Relaxed structures from a DFT study of O at the (20-21)[1-210] symmetric tilt grain boundary in hcp Ru

They can include metastable forms and reference structures, such as a clean host or a free molecule. Learned potentials proposed many of the starting structures, and made any amorphous part.

A periodic cell (ORu132), relaxed in r2SCAN with the first 18 atoms held:
133
Lattice="8.1123 0 0 -4.0562 8.8405 0 0 0 25.0707" pbc="T T T"
Ru 1.352 1.648 0
Ru 4.056 1.648 0
Ru 6.76 1.648 0
Ru -1.352 8.221 0
Ru 1.352 8.221 0
Ru 4.056 8.221 0
Ru -1.352 4.112 1.175
Ru 1.352 4.112 1.175
Ru 4.056 4.112 1.175
Ru -2.704 6.351 1.331
Ru 0 6.351 1.331
Ru 2.704 6.351 1.331
Ru -2.704 6.351 23.74
Ru 0 6.351 23.74
Ru 2.704 6.351 23.74
Ru -1.352 4.112 23.895
Ru 1.352 4.112 23.895
Ru 4.056 4.112 23.895
Ru -2.706 8.836 2.199
Ru -0.002 8.837 2.2
Ru 2.702 8.837 2.2
Ru 0 2.239 2.357
Ru 2.705 2.239 2.356
Ru 5.409 2.239 2.355
Ru 0.001 4.701 3.377
Ru 2.703 4.701 3.378
Ru 5.408 4.699 3.373
Ru -1.351 6.981 3.509
Ru 1.352 6.982 3.507
Ru 4.055 6.981 3.509
Ru -0.002 0.596 4.47
Ru 2.703 0.596 4.47
Ru 5.407 0.595 4.467
Ru 1.354 2.842 4.64
Ru 4.057 2.844 4.643
Ru 6.763 2.845 4.643
Ru -1.352 5.328 5.592
Ru 1.351 5.324 5.588
Ru 4.052 5.327 5.592
Ru -2.703 7.589 5.782
Ru 0.004 7.586 5.785
Ru 2.705 7.586 5.786
Ru 1.35 1.207 6.71
Ru 4.056 1.204 6.712
Ru 6.758 1.204 6.712
Ru 0.002 3.459 6.893
Ru 2.709 3.46 6.893
Ru 5.411 3.456 6.883
Ru -2.706 5.936 7.83
Ru -0.006 5.942 7.851
Ru 2.709 5.943 7.853
Ru -1.351 8.203 8.019
Ru 1.353 8.204 8.037
Ru 4.056 8.203 8.022
Ru -0.004 1.797 9.002
Ru 2.708 1.797 9.004
Ru 5.406 1.811 8.993
Ru -1.358 4.066 9.115
Ru 1.355 4.061 9.123
Ru 4.065 4.067 9.119
Ru -1.343 6.542 10.037
Ru 4.046 6.544 10.049
Ru 1.352 6.542 10.098
Ru -2.703 8.8 10.322
Ru 0.005 8.796 10.317
Ru 2.7 8.799 10.312
Ru 1.351 2.434 11.194
Ru 4.062 2.448 11.198
Ru 6.748 2.449 11.195
Ru 0.006 4.648 11.291
Ru 2.704 4.655 11.297
Ru 5.412 4.721 11.365
Ru -0.32 6.889 12.354
Ru 2.979 6.915 12.356
Ru 0.021 0.643 12.549
Ru 2.677 0.638 12.55
Ru 5.403 0.675 12.595
Ru -2.721 7.236 12.677
O 1.32 7.56 13.144
Ru -0.002 4.735 13.745
Ru 2.695 4.738 13.744
Ru 5.401 4.744 13.722
Ru 1.347 2.513 13.875
Ru 4.04 2.514 13.866
Ru 6.763 2.515 13.865
Ru 1.346 0.03 14.775
Ru 4.021 0.094 14.823
Ru 6.785 0.092 14.821
Ru -1.373 6.621 14.953
Ru 1.345 6.641 15.029
Ru 4.061 6.621 14.954
Ru -1.355 4.156 15.939
Ru 1.347 4.151 15.93
Ru 4.048 4.156 15.938
Ru -0.003 1.887 16.085
Ru 2.696 1.886 16.086
Ru 5.403 1.906 16.09
Ru -1.358 8.262 17.052
Ru 1.348 8.28 17.07
Ru 4.053 8.262 17.053
Ru -2.71 6.008 17.224
Ru 0.005 6.011 17.209
Ru 2.688 6.01 17.209
Ru -0.003 3.522 18.177
Ru 2.701 3.522 18.177
Ru 5.405 3.519 18.181
Ru 1.347 1.261 18.365
Ru 4.049 1.26 18.367
Ru 6.757 1.26 18.366
Ru -2.707 7.631 19.292
Ru -0.005 7.634 19.289
Ru 2.704 7.634 19.289
Ru -1.363 5.374 19.478
Ru 1.347 5.374 19.475
Ru 4.056 5.375 19.479
Ru 1.35 2.883 20.425
Ru 4.054 2.881 20.426
Ru 6.759 2.882 20.426
Ru -0.003 0.631 20.605
Ru 2.701 0.63 20.605
Ru 5.405 0.631 20.605
Ru -1.354 7.008 21.565
Ru 1.35 7.008 21.565
Ru 4.054 7.008 21.565
Ru 0.001 4.726 21.693
Ru 2.7 4.725 21.693
Ru 5.406 4.726 21.692
Ru -0.002 2.253 22.711
Ru 2.702 2.253 22.711
Ru 5.407 2.255 22.711
Ru 1.349 0.012 22.875
Ru 4.054 0.011 22.876
Ru 6.757 0.011 22.876

A periodic cell (ORu132), relaxed in r2SCAN with the first 18 atoms held:
133
Lattice="8.1123 0 0 -4.0562 8.8405 0 0 0 25.0707" pbc="T T T"
Ru 1.352 1.648 0
Ru 4.056 1.648 0
Ru 6.76 1.648 0
Ru -1.352 8.221 0
Ru 1.352 8.221 0
Ru 4.056 8.221 0
Ru -1.352 4.112 1.175
Ru 1.352 4.112 1.175
Ru 4.056 4.112 1.175
Ru -2.704 6.351 1.331
Ru 0 6.351 1.331
Ru 2.704 6.351 1.331
Ru -2.704 6.351 23.74
Ru 0 6.351 23.74
Ru 2.704 6.351 23.74
Ru -1.352 4.112 23.895
Ru 1.352 4.112 23.895
Ru 4.056 4.112 23.895
Ru 1.35 0.004 2.198
Ru 4.053 0.003 2.198
Ru 6.757 0.004 2.198
Ru 0 2.247 2.356
Ru 2.704 2.247 2.358
Ru 5.408 2.247 2.358
Ru -0.001 4.711 3.377
Ru 2.704 4.714 3.378
Ru 5.406 4.714 3.378
Ru -1.352 6.994 3.511
Ru 1.351 6.993 3.511
Ru 4.056 6.995 3.505
Ru -0.003 0.613 4.463
Ru 2.701 0.614 4.469
Ru 5.405 0.614 4.468
Ru 1.351 2.864 4.646
Ru 4.056 2.861 4.639
Ru 6.761 2.864 4.646
Ru -1.357 5.357 5.604
Ru 1.35 5.357 5.604
Ru 4.052 5.355 5.583
Ru -2.707 7.613 5.785
Ru 0 7.616 5.791
Ru 2.707 7.614 5.786
Ru 1.347 1.226 6.712
Ru 4.053 1.234 6.708
Ru 6.758 1.227 6.712
Ru 0 3.481 6.906
Ru 2.706 3.492 6.89
Ru 5.407 3.491 6.889
Ru -2.699 5.973 7.838
Ru 2.692 5.974 7.837
Ru -0.004 5.974 7.852
Ru -1.356 8.243 8.026
Ru 1.356 8.242 8.027
Ru 4.056 8.224 8.051
Ru -0.003 1.835 9.008
Ru 2.663 1.887 8.956
Ru 5.444 1.888 8.956
Ru -1.357 4.107 9.117
Ru 1.355 4.108 9.117
Ru 4.054 4.128 9.124
Ru -1.497 6.455 10.099
Ru 1.49 6.455 10.101
Ru 4.055 0.264 10.216
Ru 4.053 6.591 10.214
Ru 1.344 0.004 10.315
Ru 6.765 0.004 10.314
O -0.004 7.34 10.929
Ru 1.342 2.481 11.199
Ru 4.051 2.518 11.224
Ru 6.76 2.481 11.199
Ru -0.002 4.672 11.398
Ru 2.713 4.679 11.399
Ru 5.395 4.678 11.398
Ru -0.002 0.603 12.541
Ru 2.699 0.625 12.549
Ru 5.408 0.626 12.549
Ru -2.712 7.174 12.54
Ru 2.701 7.176 12.539
Ru -0.005 7.178 12.86
Ru 2.704 4.726 13.748
Ru 5.404 4.726 13.748
Ru -0.002 4.696 13.76
Ru 1.353 2.471 13.869
Ru 4.052 2.487 13.882
Ru 6.751 2.472 13.869
Ru 4.055 0.016 14.8
Ru -2.711 8.837 14.764
Ru 2.706 8.837 14.764
Ru 4.053 6.591 14.941
Ru -1.361 6.587 14.958
Ru 1.354 6.587 14.957
Ru -1.357 4.119 15.949
Ru 4.053 4.117 15.947
Ru 1.352 4.118 15.95
Ru -0.003 1.843 16.071
Ru 2.696 1.844 16.079
Ru 5.411 1.844 16.079
Ru -1.357 8.223 17.048
Ru 1.353 8.224 17.047
Ru 4.055 8.221 17.04
Ru -2.715 5.968 17.233
Ru -0.003 5.97 17.227
Ru 2.708 5.969 17.233
Ru 0 3.484 18.172
Ru 2.705 3.482 18.177
Ru 5.407 3.481 18.177
Ru 1.347 1.227 18.358
Ru 4.053 1.227 18.358
Ru 6.758 1.226 18.358
Ru -2.705 7.61 19.288
Ru -0.001 7.608 19.285
Ru 2.704 7.61 19.288
Ru -1.355 5.348 19.472
Ru 1.348 5.348 19.473
Ru 4.052 5.349 19.473
Ru 1.351 2.86 20.425
Ru 4.056 2.86 20.426
Ru 6.76 2.86 20.425
Ru -0.002 0.612 20.602
Ru 2.702 0.611 20.602
Ru 5.406 0.611 20.602
Ru -1.354 6.992 21.563
Ru 1.351 6.992 21.563
Ru 4.055 6.993 21.564
Ru -0.001 4.712 21.691
Ru 2.703 4.711 21.692
Ru 5.407 4.711 21.692
Ru -0.001 2.246 22.711
Ru 2.703 2.245 22.712
Ru 5.407 2.245 22.712
Ru 1.35 0.002 22.873
Ru 4.054 0.002 22.872
Ru 6.758 0.002 22.873

A periodic cell (ORu132), relaxed in r2SCAN with the first 18 atoms held:
133
Lattice="8.1123 0 0 -4.0562 8.8405 0 0 0 25.0707" pbc="T T T"
Ru 1.352 1.648 0
Ru 4.056 1.648 0
Ru 6.76 1.648 0
Ru -1.352 8.221 0
Ru 1.352 8.221 0
Ru 4.056 8.221 0
Ru -1.352 4.112 1.175
Ru 1.352 4.112 1.175
Ru 4.056 4.112 1.175
Ru -2.704 6.351 1.331
Ru 0 6.351 1.331
Ru 2.704 6.351 1.331
Ru -2.704 6.351 23.74
Ru 0 6.351 23.74
Ru 2.704 6.351 23.74
Ru -1.352 4.112 23.895
Ru 1.352 4.112 23.895
Ru 4.056 4.112 23.895
Ru 1.348 0.002 2.199
Ru 4.053 0.003 2.199
Ru 6.758 0.002 2.198
Ru 0 2.245 2.358
Ru 2.703 2.245 2.358
Ru 5.408 2.245 2.358
Ru -0.002 4.711 3.38
Ru 2.703 4.711 3.38
Ru 5.406 4.711 3.379
Ru -1.353 6.991 3.511
Ru 1.352 6.991 3.51
Ru 4.055 6.992 3.511
Ru -0.003 0.611 4.468
Ru 2.702 0.612 4.468
Ru 5.404 0.612 4.469
Ru 1.352 2.861 4.648
Ru 4.056 2.862 4.642
Ru 6.759 2.86 4.648
Ru -1.356 5.349 5.602
Ru 1.348 5.349 5.601
Ru 4.053 5.349 5.601
Ru -2.703 7.608 5.787
Ru 0 7.605 5.783
Ru 2.704 7.608 5.787
Ru 1.348 1.228 6.716
Ru 4.052 1.224 6.698
Ru 6.757 1.228 6.716
Ru 0.001 3.489 6.894
Ru 2.705 3.484 6.897
Ru 5.408 3.484 6.898
Ru -2.71 5.977 7.855
Ru -0.003 5.972 7.851
Ru 2.704 5.977 7.855
Ru -1.35 8.226 8.028
Ru 1.349 8.226 8.029
Ru 4.055 8.229 8.031
Ru -0.003 1.847 8.985
Ru 2.702 1.835 8.986
Ru 5.403 1.835 8.988
Ru -1.361 4.124 9.12
Ru 1.357 4.124 9.121
Ru 4.054 4.112 9.124
Ru -1.359 6.585 10.132
Ru 1.354 6.585 10.133
Ru 4.053 6.583 10.131
Ru -2.7 8.818 10.292
Ru -0.001 8.825 10.31
Ru 2.7 8.818 10.292
Ru 1.414 2.527 11.15
Ru 6.69 2.527 11.15
Ru 4.05 2.462 11.201
Ru 2.719 4.728 11.33
Ru 5.391 4.727 11.33
Ru -0.002 4.764 11.337
Ru -0.002 0.246 12.533
Ru 2.742 0.58 12.536
Ru 5.367 0.58 12.536
O -0.003 2.182 12.541
Ru -2.647 7.061 12.533
Ru 2.64 7.061 12.534
Ru -0.005 7.167 12.534
Ru 2.72 4.731 13.743
Ru 5.39 4.732 13.743
Ru -0.002 4.767 13.734
Ru 1.417 2.533 13.922
Ru 4.053 2.464 13.867
Ru 6.687 2.533 13.922
Ru -2.701 8.821 14.777
Ru -0.001 8.828 14.761
Ru 2.7 8.821 14.777
Ru -1.358 6.589 14.939
Ru 1.355 6.589 14.938
Ru 4.054 6.586 14.941
Ru 4.055 4.114 15.948
Ru -1.361 4.126 15.951
Ru 1.358 4.125 15.951
Ru 2.704 1.837 16.083
Ru 5.406 1.837 16.084
Ru -0.001 1.85 16.085
Ru -1.351 8.229 17.043
Ru 1.349 8.229 17.043
Ru 4.055 8.232 17.04
Ru -2.709 5.98 17.216
Ru -0.002 5.975 17.219
Ru 2.705 5.98 17.216
Ru 0 3.492 18.177
Ru 2.705 3.486 18.174
Ru 5.408 3.486 18.174
Ru 1.349 1.23 18.355
Ru 4.053 1.225 18.372
Ru 6.758 1.23 18.355
Ru -2.703 7.611 19.284
Ru 0.001 7.607 19.288
Ru 2.704 7.61 19.284
Ru -1.354 5.351 19.468
Ru 1.349 5.351 19.469
Ru 4.053 5.351 19.469
Ru 1.353 2.862 20.423
Ru 4.056 2.863 20.429
Ru 6.76 2.862 20.423
Ru -0.001 0.612 20.603
Ru 2.704 0.613 20.602
Ru 5.406 0.613 20.602
Ru -1.353 6.992 21.561
Ru 1.351 6.992 21.561
Ru 4.055 6.994 21.561
Ru -0.001 4.712 21.691
Ru 2.704 4.713 21.691
Ru 5.407 4.713 21.691
Ru -0.001 2.245 22.712
Ru 2.703 2.246 22.712
Ru 5.408 2.245 22.712
Ru 1.349 0.003 22.872
Ru 4.054 0.003 22.873
Ru 6.759 0.002 22.873

A periodic cell (ORu131), relaxed in r2SCAN with the first 18 atoms held:
132
Lattice="8.1123 0 0 -4.0562 8.8405 0 0 0 25.0707" pbc="T T T"
Ru 1.352 1.648 0
Ru 4.056 1.648 0
Ru 6.76 1.648 0
Ru -1.352 8.221 0
Ru 1.352 8.221 0
Ru 4.056 8.221 0
Ru -1.352 4.112 1.175
Ru 1.352 4.112 1.175
Ru 4.056 4.112 1.175
Ru -2.704 6.351 1.331
Ru 0 6.351 1.331
Ru 2.704 6.351 1.331
Ru -2.704 6.351 23.74
Ru 0 6.351 23.74
Ru 2.704 6.351 23.74
Ru -1.352 4.112 23.895
Ru 1.352 4.112 23.895
Ru 4.056 4.112 23.895
Ru 1.349 0.008 2.202
Ru 4.053 0.007 2.201
Ru 6.758 0.008 2.202
Ru 0 2.251 2.366
Ru 2.704 2.251 2.365
Ru 5.408 2.251 2.365
Ru -0.001 4.72 3.385
Ru 2.702 4.72 3.386
Ru 5.408 4.72 3.386
Ru -1.353 7.001 3.514
Ru 1.352 7.001 3.515
Ru 4.056 6.999 3.514
Ru -0.003 0.621 4.476
Ru 2.702 0.621 4.477
Ru 5.405 0.622 4.477
Ru 1.354 2.871 4.654
Ru 4.057 2.873 4.653
Ru 6.76 2.872 4.654
Ru -1.357 5.362 5.607
Ru 1.35 5.361 5.607
Ru 4.053 5.361 5.608
Ru -2.705 7.62 5.798
Ru 0.001 7.622 5.794
Ru 2.706 7.62 5.797
Ru 1.349 1.243 6.723
Ru 4.053 1.246 6.721
Ru 6.758 1.243 6.722
Ru 0.001 3.499 6.907
Ru 2.704 3.504 6.915
Ru 5.411 3.503 6.915
Ru -2.696 5.993 7.877
Ru -0.002 5.991 7.869
Ru 2.692 5.994 7.877
Ru 4.057 8.243 8.038
Ru -1.353 8.251 8.037
Ru 1.353 8.251 8.038
Ru -0.003 1.855 9.007
Ru 2.701 1.871 9.011
Ru 5.406 1.872 9.013
Ru -1.346 4.13 9.135
Ru 1.346 4.13 9.134
Ru 4.055 4.137 9.146
Ru -1.358 6.601 10.111
Ru 1.352 6.601 10.112
Ru 4.053 6.606 10.138
Ru 1.362 0.004 10.32
Ru 4.056 0.032 10.278
Ru 6.751 0.004 10.321
Ru 1.342 2.505 11.204
Ru 4.052 2.501 11.209
Ru 6.763 2.505 11.204
Ru 2.695 4.75 11.338
Ru 5.416 4.75 11.338
Ru 0 4.765 11.412
Ru -0.001 0.63 12.529
Ru 2.643 0.595 12.526
Ru 5.466 0.597 12.526
Ru -2.787 7.15 12.532
Ru 2.777 7.152 12.53
O 0 8.064 12.968
Ru -0.002 4.72 13.668
Ru 2.697 4.721 13.717
Ru 5.41 4.721 13.716
Ru 1.36 2.463 13.856
Ru 4.052 2.484 13.869
Ru 6.746 2.463 13.855
Ru -2.718 8.807 14.752
Ru -0.001 8.789 14.802
Ru 2.715 8.806 14.753
Ru 4.055 6.571 14.926
Ru -1.379 6.541 14.98
Ru 1.374 6.542 14.979
Ru -1.35 4.104 15.936
Ru 1.347 4.104 15.936
Ru 4.055 4.098 15.924
Ru -0.002 1.839 16.056
Ru 2.709 1.831 16.058
Ru 5.4 1.832 16.058
Ru -1.351 8.224 17.03
Ru 1.349 8.225 17.03
Ru 4.055 8.214 17.026
Ru -2.698 5.962 17.197
Ru -0.002 5.965 17.206
Ru 2.694 5.962 17.196
Ru -0.001 3.472 18.159
Ru 2.703 3.479 18.156
Ru 5.409 3.479 18.156
Ru 1.349 1.218 18.346
Ru 4.053 1.226 18.349
Ru 6.759 1.218 18.346
Ru -2.707 7.6 19.277
Ru 0.001 7.602 19.276
Ru 2.708 7.6 19.277
Ru -1.357 5.341 19.464
Ru 1.351 5.341 19.464
Ru 4.053 5.34 19.465
Ru 1.353 2.855 20.417
Ru 4.056 2.855 20.416
Ru 6.76 2.854 20.416
Ru -0.002 0.606 20.592
Ru 2.703 0.606 20.593
Ru 5.407 0.606 20.593
Ru -1.353 6.989 21.555
Ru 1.35 6.99 21.556
Ru 4.055 6.989 21.556
Ru -0.001 4.71 21.685
Ru 2.702 4.709 21.685
Ru 5.408 4.709 21.685
Ru -0.001 2.245 22.705
Ru 2.702 2.244 22.707
Ru 5.408 2.245 22.707
Ru 1.35 0.001 22.868
Ru 4.054 0.001 22.867
Ru 6.758 0.001 22.869

A periodic cell (ORu131), relaxed in r2SCAN with the first 18 atoms held:
132
Lattice="8.1123 0 0 -4.0562 8.8405 0 0 0 25.0707" pbc="T T T"
Ru 1.352 1.648 0
Ru 4.056 1.648 0
Ru 6.76 1.648 0
Ru -1.352 8.221 0
Ru 1.352 8.221 0
Ru 4.056 8.221 0
Ru -1.352 4.112 1.175
Ru 1.352 4.112 1.175
Ru 4.056 4.112 1.175
Ru -2.704 6.351 1.331
Ru 0 6.351 1.331
Ru 2.704 6.351 1.331
Ru -2.704 6.351 23.74
Ru 0 6.351 23.74
Ru 2.704 6.351 23.74
Ru -1.352 4.112 23.895
Ru 1.352 4.112 23.895
Ru 4.056 4.112 23.895
Ru 1.347 0.002 2.206
Ru 4.049 0.004 2.208
Ru 6.757 0.003 2.207
Ru -0.003 2.247 2.366
Ru 2.701 2.248 2.367
Ru 5.405 2.247 2.371
Ru -0.007 4.713 3.389
Ru 2.699 4.713 3.389
Ru 5.402 4.71 3.389
Ru -1.357 6.993 3.52
Ru 1.347 6.993 3.523
Ru 4.052 6.992 3.519
Ru -0.011 0.61 4.483
Ru 2.695 0.61 4.484
Ru 5.399 0.612 4.485
Ru 1.345 2.861 4.659
Ru 4.05 2.859 4.669
Ru 6.753 2.859 4.667
Ru -1.363 5.35 5.618
Ru 1.339 5.35 5.617
Ru 4.044 5.351 5.617
Ru -2.711 7.606 5.805
Ru -0.006 7.614 5.806
Ru 2.697 7.611 5.809
Ru 1.341 1.225 6.738
Ru 6.761 1.23 6.75
Ru 4.028 1.234 6.754
Ru -0.006 3.484 6.917
Ru 2.691 3.487 6.914
Ru 5.396 3.491 6.917
Ru -2.721 5.966 7.877
Ru -0.006 5.973 7.873
Ru 2.685 5.969 7.88
Ru -1.365 8.206 8.06
Ru 1.341 8.218 8.057
Ru 4.048 8.211 8.059
Ru -0.015 1.843 9.001
Ru 2.696 1.839 8.988
Ru 5.391 1.843 9.02
Ru -1.361 4.118 9.142
Ru 4.018 4.12 9.148
Ru 1.317 4.127 9.172
Ru -1.366 6.588 10.181
Ru 1.342 6.581 10.168
Ru 4.046 6.579 10.18
Ru 6.759 0.005 10.321
Ru -2.725 8.822 10.343
Ru -0.023 8.838 10.324
Ru 4.081 2.492 11.216
Ru 6.759 2.483 11.189
Ru -0.045 4.755 11.315
Ru 2.642 4.707 11.358
Ru 5.391 4.725 11.361
O 2.082 2.629 11.86
Ru -0.047 0.593 12.519
Ru 2.666 0.637 12.508
Ru 5.439 0.609 12.534
Ru -2.702 7.204 12.527
Ru -0.007 7.21 12.537
Ru 2.703 7.171 12.53
Ru 0.019 4.737 13.69
Ru 5.431 4.74 13.716
Ru 2.739 4.77 13.74
Ru 1.409 2.506 13.814
Ru 6.798 2.489 13.848
Ru 4.103 2.486 13.882
Ru 1.355 0.007 14.73
Ru 6.773 0 14.737
Ru 0.003 8.838 14.729
Ru -1.341 6.608 14.9
Ru 1.355 6.606 14.907
Ru 4.074 6.609 14.915
Ru -1.333 4.134 15.912
Ru 1.362 4.128 15.907
Ru 4.075 4.133 15.925
Ru 0.018 1.858 16.046
Ru 2.716 1.859 16.047
Ru 5.424 1.851 16.05
Ru -1.343 8.239 17.01
Ru 1.359 8.235 17.012
Ru 4.067 8.238 17.019
Ru -2.692 5.986 17.194
Ru 0.01 5.98 17.191
Ru 2.713 5.985 17.194
Ru 0.012 3.493 18.148
Ru 2.715 3.494 18.149
Ru 5.422 3.494 18.151
Ru 1.36 1.237 18.334
Ru 4.063 1.236 18.334
Ru 6.766 1.235 18.34
Ru -2.696 7.616 19.264
Ru 0.008 7.617 19.262
Ru 2.712 7.616 19.266
Ru -1.345 5.356 19.453
Ru 1.357 5.356 19.45
Ru 4.061 5.356 19.451
Ru 1.359 2.867 20.407
Ru 4.063 2.868 20.406
Ru 6.767 2.867 20.409
Ru 0.005 0.617 20.587
Ru 2.71 0.617 20.585
Ru 5.414 0.616 20.585
Ru -1.349 6.997 21.551
Ru 1.354 6.996 21.55
Ru 4.059 6.996 21.55
Ru 0.002 4.716 21.68
Ru 2.708 4.716 21.681
Ru 5.412 4.717 21.68
Ru 0.002 2.248 22.702
Ru 2.706 2.249 22.701
Ru 5.41 2.249 22.7
Ru 1.353 0.005 22.864
Ru 4.056 0.005 22.865
Ru 6.761 0.004 22.865

A periodic cell (ORu132), relaxed in r2SCAN with the first 18 atoms held:
133
Lattice="8.1123 0 0 -4.0562 8.8405 0 0 0 25.0707" pbc="T T T"
Ru 1.352 1.648 0
Ru 4.056 1.648 0
Ru 6.76 1.648 0
Ru -1.352 8.221 0
Ru 1.352 8.221 0
Ru 4.056 8.221 0
Ru -1.352 4.112 1.175
Ru 1.352 4.112 1.175
Ru 4.056 4.112 1.175
Ru -2.704 6.351 1.331
Ru 0 6.351 1.331
Ru 2.704 6.351 1.331
Ru -2.704 6.351 23.74
Ru 0 6.351 23.74
Ru 2.704 6.351 23.74
Ru -1.352 4.112 23.895
Ru 1.352 4.112 23.895
Ru 4.056 4.112 23.895
Ru 1.349 0.002 2.2
Ru 6.758 0.003 2.199
Ru -0.002 8.839 2.2
Ru 0 2.247 2.363
Ru 2.705 2.243 2.359
Ru 5.408 2.243 2.359
Ru -0.001 4.708 3.378
Ru 2.711 4.707 3.372
Ru 5.4 4.707 3.372
Ru -1.36 6.991 3.511
Ru 1.358 6.991 3.511
Ru 4.056 6.987 3.503
Ru -0.003 0.606 4.475
Ru 2.699 0.615 4.467
Ru 5.408 0.616 4.467
Ru 1.352 2.859 4.651
Ru 4.056 2.862 4.651
Ru 6.76 2.859 4.651
Ru -1.357 5.346 5.602
Ru 1.349 5.345 5.601
Ru 4.052 5.349 5.605
Ru -2.702 7.612 5.806
Ru 0.001 7.624 5.752
Ru 2.701 7.611 5.805
Ru 1.349 1.228 6.718
Ru 4.054 1.235 6.715
Ru 6.758 1.228 6.718
Ru 0 3.464 6.907
Ru 2.707 3.482 6.921
Ru 5.405 3.482 6.921
Ru -0.003 5.883 7.693
Ru 2.73 5.956 7.872
Ru 5.377 5.956 7.871
Ru -1.414 8.258 7.994
Ru 1.414 8.257 7.995
Ru 4.056 8.23 8.053
Ru -0.003 1.863 9.012
Ru 2.692 1.853 9.019
Ru 5.414 1.854 9.019
Ru -1.355 4.128 9.161
Ru 1.352 4.129 9.162
Ru 4.055 4.114 9.158
O -0.003 7.116 9.245
Ru 4.054 6.569 10.199
Ru 1.319 0.019 10.346
Ru 6.793 0.019 10.347
Ru 4.055 0.035 10.415
Ru -1.527 6.556 10.353
Ru 1.522 6.557 10.353
Ru 1.344 2.481 11.219
Ru 4.052 2.457 11.199
Ru 6.76 2.481 11.22
Ru -0.001 4.696 11.407
Ru 2.703 4.664 11.442
Ru 5.405 4.664 11.441
Ru -0.001 0.625 12.568
Ru 2.708 0.61 12.56
Ru 5.401 0.61 12.56
Ru -2.723 7.196 12.576
Ru -0.004 7.187 12.628
Ru 2.716 7.196 12.577
Ru -0.001 4.724 13.753
Ru 2.704 4.728 13.766
Ru 5.406 4.727 13.765
Ru 1.353 2.484 13.888
Ru 4.053 2.485 13.886
Ru 6.753 2.483 13.888
Ru 1.35 0.004 14.776
Ru 6.761 0.004 14.776
Ru -0.001 8.838 14.775
Ru -1.353 6.602 14.939
Ru 1.348 6.602 14.939
Ru 4.054 6.595 14.947
Ru -1.352 4.124 15.951
Ru 1.35 4.124 15.951
Ru 4.055 4.118 15.954
Ru -0.002 1.846 16.076
Ru 2.703 1.852 16.081
Ru 5.406 1.851 16.081
Ru -1.354 8.229 17.041
Ru 1.352 8.229 17.041
Ru 4.055 8.227 17.045
Ru -2.707 5.976 17.222
Ru -0.002 5.978 17.218
Ru 2.703 5.976 17.222
Ru 0 3.488 18.175
Ru 2.704 3.488 18.177
Ru 5.41 3.488 18.177
Ru 1.35 1.231 18.359
Ru 4.053 1.23 18.359
Ru 6.757 1.231 18.359
Ru -2.704 7.612 19.284
Ru 0 7.611 19.284
Ru 2.704 7.612 19.284
Ru -1.355 5.353 19.47
Ru 1.349 5.353 19.47
Ru 4.053 5.352 19.47
Ru 1.352 2.863 20.426
Ru 4.056 2.863 20.426
Ru 6.761 2.863 20.426
Ru -0.002 0.614 20.602
Ru 2.702 0.613 20.602
Ru 5.407 0.613 20.601
Ru -1.353 6.994 21.562
Ru 1.351 6.994 21.562
Ru 4.055 6.995 21.56
Ru -0.001 4.713 21.691
Ru 2.704 4.714 21.69
Ru 5.407 4.713 21.69
Ru -0.001 2.246 22.713
Ru 2.704 2.246 22.712
Ru 5.408 2.246 22.713
Ru 1.35 0.002 22.872
Ru 4.054 0.003 22.873
Ru 6.758 0.002 22.872
